K2MnFCl4 (P4/mmm)

This crystal was built from K2VFCl4 (P4/mmm; itself a constructed crystal) by replacing V by Mn.

Structure relaxed by r2SCAN in the program VASP. Relaxed separately: PBEsol (GPAW) and the machine-learned potential SevenNet-0.

Computing times, on virtual CPUs of a shared Intel Xeon server
Method | k-points | One run
r2SCAN (VASP) | 6×6×11 | not given
PBEsol (GPAW) | 6×6×11 | 4.6 min on 6 CPUs
OFR2 (VASP) | 6×6×11 | not given
HSE06 (VASP) | 3×3×6 | not given
SevenNet-0 | n/a | under 1 s on 1 CPU
PBEsol+DMFT (w2dynamics) | 8×6×6 | not given
One run is the wall time to compute the 8-atom cell from scratch, at fixed geometry with those k-points, plus any analysis of its bands, orbitals and charges, which differs between methods. DMFT's k-points and times are for primitive cells, which can have fewer atoms, and one run covers its bands and all the iterations of its loop.

r2SCAN often misses the gap of magnetic compounds like this one. The formation energy's elemental references include antiferromagnetic fcc Mn. Optical values are for the mean permittivity over polarisations, from direct transitions, broadened by 0.1 eV or more, and lack excitons, local fields and phonons. They have a k-mesh of their own (10×10×16), which can leave them a few per cent off. In tests on transparent crystals, the index at 589 nm was typically 11% too high in PBEsol and 6% too high in r2SCAN. Where d or f shells are partly filled, semilocal DFT can put their empty levels several eV too low, or make an insulator a metal, and the spectrum is then far off. In tests on known crystals, the index and extinction at 193 nm were typically 0.1 off, and at times 0.6. The density of states is a broadened average over interpolated bands, and can be 20% or more from the value at the Fermi level itself. Bulk K2MnFCl4 was computed with parallel spins. At its relaxed geometry under PBEsol, one antiparallel start ends about 110 meV per magnetic atom higher, and no other order was tried.

Property | Method and value
Formation energy (eV/atom) | r2SCAN gives −2.086, PBEsol gives −1.780
Spin moment per atom (μB) | r2SCAN gives 0.50, PBEsol gives 0.50
Volume per atom (Å³) | r2SCAN gives 25.16, PBEsol gives 24.57, SevenNet-0 gives 26.42
Reflectance at 589 nm (%) | r2SCAN gives 11.0, PBEsol gives 11.0
Refractive index at 589 nm | r2SCAN gives 1.85, PBEsol gives 1.98
Extinction coefficient at 193 nm | r2SCAN gives 0.15, PBEsol gives 0.19
Bulk modulus (GPa) | SevenNet-0 gives 19
Density of states at E_F (states/eV per atom) | r2SCAN gives 0.28, PBEsol gives 0.26

It has no band gap in r2SCAN, and the states at the Fermi level are mainly Mn d and Cl p. Dynamical mean-field theory (PBEsol+DMFT in w2dynamics; U = 6.8 eV and J = 0.76 eV on Mn d; a static U of 4 eV on Cl p and 12 eV on F p) describes the paramagnet at 600 K. Such results depend on U and J, and a gap is typically 0.6 eV off. The paramagnet is an insulator, whose states are 55% Mn d just below the gap and 45% just above. It has a gap of about 0.5 eV and unscreened d moments of up to 4.1 μB.

At 0 K, SevenNet-0 finds a vibration that is very soft or unstable.

{"space_group": "P4/mmm (No. 123)", "abc_angstrom": [7.074, 7.074, 4.022], "angles": [90, 90, 90], "sites": [["F", "1b", 0, 0, 0.5], ["Cl", "4j", 0.236, 0.236, 0], ["K", "2e", 0, 0.5, 0.5], ["Mn", "1a", 0, 0, 0]]}